Relaxed surfaces of Sr3Pd7B2 (R-3m)

Miller indices refer to the conventional cell with roughly a = 5.7 Å, c = 23.4 Å. A slab's termination, or an adsorbate's site, needn't be the most stable one. Unless it was free, the lattice is the bulk crystal's, which may come from another functional.

A (0001) slab with S added as an adsorbate (4 B, 14 Pd, 1 S and 6 Sr atoms), relaxed in RPBE with the first 15 atoms held:
25
Lattice="5.7124 0 0 0 9.8942 0 0 0 23.3133" pbc="T T F"
Pd 0 9.842 6.627
Sr 2.856 1.252 6.851
Sr 0 6.834 6.937
Pd 0 1.63 8.938
Pd 1.427 4.123 8.921
Pd 4.286 4.123 8.921
Pd 2.856 6.593 8.942
Pd 1.421 9.051 8.967
Pd 4.291 9.051 8.967
B 0 3.283 10.33
Sr 2.856 1.649 10.407
B 2.856 4.933 10.372
Sr 0 6.596 10.407
B 2.856 8.259 10.441
B 0 0.015 10.483
Pd 1.418 4.12 11.848
Pd 4.295 4.12 11.848
Pd 0 1.679 11.873
Pd 2.856 6.59 11.88
Pd 1.427 9.07 11.904
Pd 4.285 9.07 11.904
Sr 2.856 1.579 13.99
Sr 0 6.662 13.998
S 2.856 8.207 14.015
Pd 0 3.332 14.168

A (0001) slab with S added as an adsorbate (4 B, 14 Pd, 1 S and 6 Sr atoms), relaxed in RPBE with the first 15 atoms held:
25
Lattice="5.7124 0 0 0 9.8942 0 0 0 23.3133" pbc="T T F"
Pd 0 9.842 6.627
Sr 2.856 1.252 6.851
Sr 0 6.834 6.937
Pd 0 1.63 8.938
Pd 1.427 4.123 8.921
Pd 4.286 4.123 8.921
Pd 2.856 6.593 8.942
Pd 1.421 9.051 8.967
Pd 4.291 9.051 8.967
B 0 3.283 10.33
Sr 2.856 1.649 10.407
B 2.856 4.933 10.372
Sr 0 6.596 10.407
B 2.856 8.259 10.441
B 0 0.015 10.483
Pd 0 1.688 11.839
Pd 1.407 4.167 11.792
Pd 4.305 4.167 11.792
Pd 1.411 9.072 11.863
Pd 4.301 9.072 11.863
Pd 2.856 6.617 11.97
Pd 0 3.35 14.097
Sr 0 6.736 14.11
Sr 2.856 3.813 14.611
S 2.856 6.668 14.636

A (0001) slab (4 B, 14 Pd and 6 Sr atoms), relaxed in RPBE with the first 15 atoms held:
24
Lattice="5.7124 0 0 0 9.8942 0 0 0 23.3133" pbc="T T F"
Pd 0 9.842 6.627
Sr 2.856 1.252 6.851
Sr 0 6.834 6.937
Pd 0 1.63 8.938
Pd 1.427 4.123 8.921
Pd 4.286 4.123 8.921
Pd 2.856 6.593 8.942
Pd 1.421 9.051 8.967
Pd 4.291 9.051 8.967
B 0 3.283 10.33
Sr 2.856 1.649 10.407
B 2.856 4.933 10.372
Sr 0 6.596 10.407
B 2.856 8.259 10.441
B 0 0.015 10.483
Pd 1.422 4.14 11.847
Pd 4.29 4.14 11.847
Pd 0 1.668 11.875
Pd 2.856 6.6 11.869
Pd 1.427 9.07 11.892
Pd 4.286 9.07 11.892
Sr 0 6.342 13.874
Sr 2.856 2.024 13.954
Pd 0 3.345 14.188
